Relaxed structures: amorphous Ge38As29Se33

A learned potential made each cell by melting and quenching, and DFT then relaxed it at 0 K.

A cell of the glass, with its volume free (As28Ge37Se32), relaxed in r2SCAN+rVV10:
97
Lattice="13.6506 0 0 0 13.6506 0 0 0 13.6506" pbc="T T T"
As 5.19 11.642 0.048
Ge 4.064 4.04 0.103
Se 10.989 9.783 0.221
Ge 6.999 7.489 0.299
Ge 7.463 10.763 0.627
Se 0.203 12.873 0.663
Se 8.839 12.719 0.969
As 9.134 6.313 1.251
As 3.589 10.179 1.267
As 6.947 2.689 1.431
Se 0.635 3.094 1.572
Ge 13.47 5.346 1.678
Ge 6.708 0.163 1.941
Ge 9.926 8.519 1.986
Ge 2.014 12.011 1.995
As 2.009 6.347 2.108
As 4.833 3.566 2.426
As 5.56 5.965 2.535
Se 3.486 0.186 2.568
As 10.722 3.019 2.6
As 1.195 8.574 2.667
Se 7.833 9.548 2.672
Ge 8.409 3.5 3.237
As 7.918 5.933 3.431
As 4.815 10.235 3.383
As 11.772 5.253 3.454
Se 11.248 9.15 3.927
Se 0.781 11.444 4.023
Ge 7.654 0.236 4.339
Ge 13.148 7.476 4.272
Ge 3.026 8.824 4.269
Ge 4.309 12.439 4.352
As 11.71 1.99 4.627
As 13.48 3.777 4.582
As 4.217 6.641 4.564
Se 9.618 12.482 4.625
Se 1.422 0.995 5.335
Se 7.813 2.438 5.304
Ge 2.254 12.452 5.651
Ge 9.369 8.861 5.825
Ge 2.308 5.515 5.947
Se 5.962 13.082 5.875
Se 3.899 3.62 6.127
Se 10.287 6.637 6.388
As 5.539 7.479 6.487
Se 0.025 8.032 6.594
Ge 2.194 8.882 6.595
As 10.893 3.229 6.655
Se 12.517 13.285 6.747
As 13.016 4.61 6.877
Ge 10.336 12.314 6.893
Se 6.809 5.435 7.001
Ge 2.376 2.111 7.16
Se 11.015 10.055 7.375
As 1.697 11.087 7.688
As 3.444 7.081 7.77
Ge 5.755 3.288 8.071
Ge 8.83 6.391 8.232
Se 3.695 0.696 8.529
Ge 12.066 1.992 8.488
As 0.694 3.198 8.55
Se 9.015 13.206 8.571
Se 7.965 8.523 8.807
Ge 0.023 12.732 8.79
Se 8.248 3.005 9.324
Se 5.317 10.545 9.652
Se 11.689 4.203 9.778
Ge 9.943 9.821 9.763
Ge 2.987 10.733 9.763
Ge 1.645 0.836 9.939
Ge 5.35 6.743 9.894
Se 4.375 4.357 10.024
Ge 10.841 0.365 10.171
Ge 9.39 5.04 10.307
Se 11.5 7.883 10.268
As 12.181 11.776 10.437
As 1.92 8.614 10.6
Se 6.516 0.102 11.337
Ge 7.358 2.279 11.406
Se 2.524 12.467 11.395
As 0.87 5.34 11.829
Se 7.077 6.051 11.816
As 3.925 7.779 11.792
Ge 5.786 4.052 12.03
Ge 5.522 9.83 11.96
Ge 8.888 13.143 12.029
Se 12.794 1.668 12.12
Ge 11.124 3.596 12.174
Ge 0.317 11.711 12.213
As 7.921 9.318 12.336
Ge 12.301 8.306 12.463
Se 3.049 2.082 12.717
As 0.886 9.363 12.731
Se 9.189 1.914 12.877
Ge 0.886 3.067 12.871
As 12.511 5.887 13.116
Ge 2.675 6.123 13.377

A cell of the glass, with its volume free (As30Ge39Se34), relaxed in r2SCAN+rVV10:
103
Lattice="14.0298 0 0 0 14.0298 0 0 0 14.0298" pbc="T T T"
Ge 7.149 9.035 0.007
Se 4.678 9.466 0.061
Ge 8.877 4.549 0.209
Ge 10.232 12.961 0.333
Se 1.9 13.351 0.644
Se 7.01 1.384 0.661
Se 13.326 10.4 0.676
Ge 0.326 2.761 0.838
As 0.199 6.334 0.807
Ge 13.83 0.341 1.121
As 2.695 3.159 1.405
As 12.689 4.513 1.387
Ge 7.565 13.132 1.393
As 2.513 5.69 1.555
As 9.702 6.476 1.621
Se 5.741 5.757 1.669
Ge 1.416 11.182 1.729
Ge 8.501 2.744 1.837
Ge 2.789 8.936 1.791
Ge 7.422 7.476 1.961
Ge 11.694 11.715 2.023
Se 5.286 13.02 2.541
Se 10.484 1.586 2.574
As 12.945 13.438 3.229
Se 0.196 8.37 3.37
As 7.375 3.86 3.728
Ge 2.413 3.354 3.828
Ge 13.166 4.653 3.816
Ge 9.333 5.415 3.833
Se 11.142 10.295 3.818
Se 3.975 9.313 3.9
As 2.872 5.746 4.028
As 0.739 11.983 3.959
As 7.691 10.352 4.059
Ge 5.393 11.226 4.071
As 0.143 2.443 4.182
As 6.885 8.006 4.359
Ge 0.652 6.467 4.701
As 2.865 0.115 4.75
Ge 10.27 2.113 4.945
Ge 13.346 10.079 4.952
Se 4.031 2.273 5.228
Se 9.04 7.314 5.226
As 11.125 4.429 5.273
Se 7.98 2.269 5.43
Ge 4.412 12.532 5.883
Se 8.661 10.941 6.183
As 12.055 7.571 6.445
Se 10.8 0.339 6.458
Se 6.077 4.93 6.548
As 0.201 2.759 6.582
Ge 1.869 0.915 6.85
As 4.499 6.694 6.876
Se 6.111 13.732 7.025
As 0.144 6.497 7.118
Se 3.202 11.015 7.263
Ge 12.814 1.003 7.516
Ge 10.624 5.911 7.585
Se 0.295 13.081 7.592
Se 6.172 8.182 7.683
Ge 7.111 11.704 7.838
As 0.823 8.779 7.938
As 12.46 9.478 7.99
Ge 7.577 4.446 8.448
Ge 5.153 10.246 8.446
Ge 2.973 2.044 8.8
As 5.405 2.226 9.003
Se 11.688 4.313 9.025
Ge 3.721 5.69 9.017
Se 1.88 4.15 9.096
Ge 8.776 6.493 9.26
Se 9.117 8.853 9.504
Se 10.724 12.44 9.538
Se 12.878 1.472 9.84
Ge 8.372 12.297 9.948
As 4.212 13.201 9.948
As 5.526 4.431 10.095
Ge 0.121 13.43 10.133
Ge 11.452 8.846 10.18
Se 8.027 0.624 10.345
As 1.036 8.443 10.436
As 3.335 7.556 10.574
Se 2.376 0.642 10.712
As 13.882 6.3 10.655
Ge 10.46 5.441 10.793
Ge 5.12 9.586 10.888
As 5.756 0.875 11.101
Ge 11.632 11.033 11.296
Se 3.538 11.458 11.474
Ge 7.708 10.688 11.848
As 11.899 7.126 11.89
Se 7.118 7.225 12.337
Se 10.093 3.666 12.383
As 4.629 4.161 12.389
Se 0.525 3.104 12.5
Ge 13.815 11.768 12.499
Ge 1.011 5.457 12.656
As 3.391 6.335 12.734
Se 9.972 10.77 13.038
Se 6.683 12.613 13.071
Se 12.431 13.791 13.173
Ge 6.595 5.233 13.541
Ge 4.454 11.943 13.961

A cell of the glass, with its volume free (As28Ge37Se32), relaxed in r2SCAN+rVV10:
97
Lattice="13.6763 0 0 0 13.6763 0 0 0 13.6763" pbc="T T T"
Ge 5.602 3.215 0.671
As 0.595 7.529 0.718
As 12.785 9.548 0.667
As 8.011 3.692 0.816
Ge 8.738 1.326 1.005
Se 11.127 1.494 0.98
Se 2.729 10.802 1.027
Ge 0.511 11.581 0.986
Ge 5.205 0.727 1.054
As 11.163 5.481 1.14
Ge 8.187 10.758 1.054
Se 10.361 11.672 1.075
Se 8.41 8.372 1.331
Se 2.776 1.076 1.442
Ge 2.252 8.739 2.122
Se 4.412 4.612 2.217
Ge 11.203 3.301 2.513
As 12.785 6.755 2.586
Se 4.442 8.186 2.701
Se 6.844 11.451 2.877
As 12.162 9.124 3.005
Se 13.507 12.59 3.035
As 8.036 4.64 3.126
Se 13.43 3.153 3.257
Ge 9.733 8.883 3.274
Ge 8.446 0.903 3.424
As 5.957 1.337 3.469
Ge 5.865 3.768 3.861
As 9.469 3.054 4.304
As 3.93 11.939 4.289
Ge 8.605 10.811 4.397
Ge 1.49 11.646 4.437
As 1.508 9.139 4.477
Ge 13.074 5.099 4.699
Se 9.893 7.016 4.717
Se 2.331 1.807 4.797
As 9.78 12.993 4.792
Se 1.821 5.691 4.882
Ge 4.324 0.539 5.132
Ge 3.858 8.253 5.169
Ge 2.812 3.832 5.909
Se 5.116 4.419 6.072
Se 7.576 9.681 6.239
As 4.176 10.638 6.338
Ge 7.458 2.08 6.356
Se 11.821 10.047 6.42
Se 0.718 12.457 6.539
Ge 0.228 8.911 6.622
Se 12 2.072 6.77
Ge 8.7 7.514 6.84
As 8.687 13.561 6.918
Ge 6.351 12.11 7
Se 5.238 0.898 7.313
Ge 1.919 10.597 7.454
As 13.398 6.785 7.841
Se 8.38 3.589 8.137
Ge 10.643 0.58 8.21
As 1.86 3.746 8.22
As 4.081 7.185 8.184
Ge 10.56 8.841 8.166
Ge 2.544 0.549 8.394
Ge 13.237 2.664 8.679
Ge 12.37 12.46 8.727
Ge 1.936 6.134 8.818
Ge 7.94 5.876 9.248
Se 9.499 10.588 9.435
As 12.632 8.493 9.525
As 6.132 11.925 9.519
As 5.348 5.567 9.599
As 11.928 4.522 9.687
Se 0.195 0.591 9.79
Ge 9.271 1.995 9.803
As 3.327 2.527 9.788
Se 6.115 9.543 9.825
Ge 3.715 12.521 9.845
Ge 3.834 8.886 9.942
As 2.116 10.623 9.902
Ge 11.349 11.402 10.872
Se 7.22 1.312 10.97
Ge 1.934 6.005 11.293
As 10.368 3.502 11.405
Se 11.554 7.385 11.402
Se 8.617 5.115 11.546
As 1.607 2.591 11.571
Ge 13.16 5.61 11.553
Se 10.517 13.564 11.593
Se 5.465 6.537 11.922
As 4.935 4.006 12.134
As 3.415 7.824 12.157
Se 4.071 12.958 12.19
Ge 8.362 13.615 12.601
Se 7.262 11.459 12.652
Ge 2.215 0.57 12.896
Ge 10.664 9.895 12.879
Se 0.118 13.057 12.873
As 2.685 4.342 12.967
Se 12.985 4.442 13.632

A cell of the glass, with its volume free (As30Ge39Se34), relaxed in r2SCAN+rVV10:
103
Lattice="13.9887 0 0 0 13.9887 0 0 0 13.9887" pbc="T T T"
As 7.279 9.41 0.084
Ge 4.873 8.982 0.174
Ge 13.24 2.113 0.409
Ge 2.585 3.608 0.434
As 6.852 13.531 0.53
Ge 10.71 13.636 0.791
As 3.342 12.287 1.021
Ge 1.002 12.977 1.164
As 5.082 1.243 1.365
Ge 6.022 3.542 1.517
As 0.914 9.372 1.458
As 13.262 11.199 1.493
Se 9.234 5.191 1.687
Se 4.075 4.934 1.753
Se 11.51 1.683 1.92
Se 0.818 3.111 1.935
Se 11.959 7.397 1.896
As 6.453 10.791 1.989
As 4.621 9.14 2.694
Ge 2.654 10.612 2.71
Ge 7.564 4.565 3.247
Ge 10.128 12.978 3.241
As 1.345 0.174 3.333
Ge 10.253 6.577 3.32
Ge 13.825 8.064 3.252
Se 10.116 10.579 3.367
Ge 3.699 1.107 3.623
As 6.415 6.704 3.577
As 1.385 6.225 3.72
Ge 7.937 9.874 3.712
Ge 13.407 11.47 3.977
Se 8.272 13.843 4.486
As 1.715 12.018 4.558
As 12.169 13.513 4.615
As 8.413 7.667 4.663
Se 4.778 13.263 4.744
As 4.287 3.401 4.791
Ge 2.954 7.846 4.805
As 12.549 3.161 4.884
Se 12.977 9.363 5.047
Ge 10.825 4.938 5.099
Se 8.703 3.783 5.239
Ge 0.419 4.761 5.471
As 4.875 6.24 5.506
Se 6.657 10.46 5.681
Ge 7.999 12.288 6.292
As 5.922 2.484 6.407
Ge 2.396 3.588 6.391
As 1.768 1.193 6.452
Ge 5.002 0.285 6.89
Ge 11.352 13.188 6.929
Ge 2.255 8.511 7.179
As 9.968 1.237 7.291
As 11.986 2.671 7.279
Se 9.904 11.339 7.299
Ge 11.4 5.862 7.39
Se 13.803 5.938 7.455
As 5.822 7.377 7.519
Se 3.6 10.598 7.57
Se 10.427 7.981 7.831
Ge 13.896 1.306 7.995
Se 0.136 9.358 7.976
Se 6.805 13.26 8.105
Ge 1.695 12.182 8.18
As 3.071 0.347 8.373
Ge 5.352 3.774 8.448
Ge 3.634 7.07 8.629
As 13.175 13.05 8.63
As 3.033 4.634 8.68
Se 6.92 5.564 8.667
Ge 11.304 4.526 9.476
Ge 9.636 1.366 9.849
Se 0.91 2.345 9.933
Se 6.724 9.874 9.993
Ge 4.397 10.884 10.064
Se 5.874 2.163 10.176
Ge 10.912 8.114 10.171
Ge 0.347 9.743 10.296
As 9.221 3.75 10.49
Se 1.505 11.81 10.621
Ge 12.746 2.853 10.681
Ge 3.585 8.515 10.662
Se 11.749 0.621 10.766
Se 12.327 6.33 10.924
Se 12.055 10.095 10.914
Ge 3.626 5.213 11.318
Se 9.001 7.63 11.432
Se 1.376 8.059 11.555
Ge 8.344 13.915 11.569
Se 9.452 11.831 11.885
Ge 5.03 3.297 12.119
Ge 7.224 10.929 12.061
As 6.023 13.135 12.169
Se 4.877 7.275 12.323
Se 1.676 4.931 12.697
As 10.112 3.797 12.802
As 12.601 3.904 12.855
Ge 10.61 6.375 12.935
Se 3.549 10.726 13.165
Se 0.251 0.267 13.289
As 3.675 1.649 13.402
Se 6.883 4.155 13.366
Se 8.681 1.05 13.815

A cell of the glass, with its volume free (As28Ge37Se32), relaxed in r2SCAN+rVV10:
97
Lattice="13.6318 0 0 0 13.6318 0 0 0 13.6318" pbc="T T T"
Se 6.969 10.138 0.157
Se 11.264 0.106 0.425
As 4.87 0.458 0.381
Ge 10.538 5.618 0.645
As 1.308 13.273 0.733
Se 5.367 4.262 0.783
Se 12.783 9.404 0.792
Ge 6.879 12.608 0.769
As 13.592 3.206 1.129
As 12.943 5.549 1.306
Se 2.242 8.017 1.252
Ge 3.408 5.903 1.463
As 1.943 11.014 1.456
Ge 9.039 10.358 1.587
As 3.144 0.67 2.103
Ge 12.938 13.508 2.119
Se 8.718 12.63 2.298
As 9.009 5.777 2.556
Se 4.934 7.267 2.857
As 2.528 4.153 2.951
Ge 4.958 3.583 3.179
Se 5.507 10.953 3.221
Ge 3.436 12.086 3.188
As 13.01 2.017 3.343
As 8.154 8.99 3.39
Se 12.281 11.673 3.511
As 9.462 2.2 3.639
As 10.182 7.673 3.616
Se 5.723 1.419 3.663
As 10.535 4.377 3.874
Se 1.335 1.374 4.492
Se 6.48 4.748 4.568
Ge 3.377 7.421 4.645
As 13.593 6.693 4.658
As 1.316 8.841 4.656
Ge 2.079 5.336 5.068
Ge 11.273 1.646 5.166
Ge 7.435 2.539 5.345
Ge 11.333 12.838 5.41
Ge 5.989 10.435 5.525
Se 2.731 12.24 5.476
As 8.413 10.093 5.621
Ge 9.114 7.203 5.867
As 8.911 12.527 5.909
As 9.504 4.772 6.085
Ge 1.198 3.161 6.239
Ge 4.877 8.377 6.26
Ge 4.773 12.165 6.751
As 6.416 6.643 7.046
Se 11.08 8.324 6.994
Se 1.227 9.32 7.048
As 12.992 6.769 7.057
Se 5.976 0.57 7.17
Ge 11.647 4.714 7.24
Se 12.751 12.324 7.243
Ge 12.586 2.401 7.263
Se 2.977 1.999 7.425
Ge 3.385 9.156 8.066
Se 4.433 5.649 8.246
As 8.983 12.162 8.393
Se 7.124 8.285 8.714
Se 7.703 3.899 8.76
Se 3.919 11.394 8.816
Ge 11.295 12.841 9.052
Ge 7.278 0.224 9.163
Se 1.354 4.861 9.193
As 10.916 1.658 9.308
Ge 2.376 2.727 9.551
Se 11.062 5.258 9.596
Ge 10.547 8.084 9.555
Ge 5.793 4.675 9.91
Se 12.734 9.237 10.021
Ge 9.132 10.156 10.067
As 3.183 7.999 10.248
Ge 8.504 2.166 10.415
Ge 5.645 8.202 10.603
Ge 13.097 4.661 10.652
Se 4.573 2.671 10.783
Se 1.126 1.194 10.902
As 12.421 11.467 10.878
Ge 12.625 2.283 11.026
Ge 6.129 12.574 11.022
Ge 6.949 10.23 11.308
As 2.029 9.925 11.496
Se 6.232 6.152 11.746
As 10.237 11.393 11.925
As 3.884 12.855 12.144
Se 7.773 0.035 12.452
Se 2.579 5.23 12.662
Ge 0.244 5.92 12.672
Se 9.897 7.369 12.658
Ge 0.79 8.344 12.968
Se 9.815 3.635 13.092
Ge 3.579 2.885 13.246
As 3.663 10.612 13.271
Ge 11.786 2.294 13.363
Ge 10.643 9.502 13.457

A cell of the glass, with its volume free (As30Ge39Se34), relaxed in r2SCAN+rVV10:
103
Lattice="13.9042 0 0 0 13.9042 0 0 0 13.9042" pbc="T T T"
As 3.373 3.061 0.079
Se 6.135 6.362 0.309
Ge 7.977 1.601 0.603
As 0.339 0.903 0.772
Ge 1.539 4.565 0.841
As 11.649 3.628 0.933
Ge 2.939 0.03 1.144
Ge 12.112 13.396 1.176
As 12.573 10.939 1.349
As 7.977 5.186 1.357
Ge 0.656 8.194 1.499
Se 5.18 9.733 1.477
As 9.141 8.958 1.597
Ge 5.719 13.278 1.711
Se 2.352 6.443 2.031
As 2.265 11.662 1.975
As 13.779 2.998 2.062
Se 12.529 6.932 2.05
Ge 10.046 2.141 2.174
Ge 4.255 2.783 2.324
Ge 7.273 10.245 2.491
Se 6.406 1.689 2.566
Se 7.959 12.518 2.727
As 10.727 10.339 2.941
Ge 8.327 6.989 2.969
Se 11.234 0.366 3.228
Se 2.863 1.186 3.341
As 0.192 11.706 3.314
Se 4.681 4.804 3.434
Ge 11.652 8.228 3.842
Ge 0.815 9.321 3.77
As 6.128 7.432 4.059
Ge 3.555 11.415 4.099
Se 9.275 3.276 4.185
As 11.173 4.794 4.167
As 9.902 6.807 4.844
Se 3.014 9.161 4.783
As 7.223 9.523 4.819
Ge 5.814 11.535 5.236
Ge 7.581 13.411 5.35
As 5.73 3.861 5.395
Se 2.024 12.565 5.544
As 0.326 6.518 5.595
As 13.229 8.761 5.629
As 7.001 5.972 5.905
Se 9.163 11.742 6.339
Se 0.97 1.99 6.352
Ge 12.268 5.222 6.423
Se 12.576 12.787 6.721
As 3.767 4.667 6.752
Se 4.091 0.903 6.957
Ge 2.475 10.915 7.284
Se 9.596 1.605 7.475
As 5.155 6.626 7.486
Se 5.072 11.256 7.506
As 1.8 7.072 7.553
Ge 10.414 13.283 7.622
Ge 13.592 3.508 7.652
Se 10.308 8.617 7.672
Ge 6.056 13.597 7.822
Ge 0.148 0.32 7.894
Ge 4.28 2.808 8.302
Ge 11.214 6.524 8.27
Se 9.314 5.072 8.47
As 6.628 3.207 8.632
As 0.805 5.375 8.949
Se 1.69 12.752 9.161
Se 12.956 1.907 9.309
Ge 6.183 5.475 9.413
Se 3.933 8.982 9.597
Ge 1.432 8.738 9.668
Ge 10.141 10.083 9.752
Ge 9.428 1.389 9.886
As 0.053 11.011 9.919
Ge 12.995 7.008 10.01
Se 7.656 9.886 9.988
Se 10.399 13.062 10.013
As 8.314 6.388 10.219
Se 2.992 2.334 10.285
Se 5.658 13.716 10.269
Ge 7.056 1.692 10.529
Ge 2.291 4.551 10.716
As 10.722 3.327 10.799
As 4.456 5.682 11.159
Ge 4.047 8.073 11.786
Ge 8.92 4.642 11.921
Se 10.973 8.933 11.938
Se 12.626 5.637 12.028
As 1.619 7.991 12.142
Se 13.829 11.362 12.239
Ge 7.77 10.502 12.267
Se 0.053 1.615 12.429
Se 3.682 11.503 12.407
Ge 7.208 3.032 12.598
Ge 1.002 5.565 12.571
Ge 11.654 2.211 12.8
Ge 5.382 9.932 12.942
As 9.021 8.25 13.04
Ge 5.239 4.424 13.131
Se 10.617 0.082 13.293
Ge 1.784 10.244 13.505
Se 6.88 13.624 13.485
As 9.851 5.918 13.81
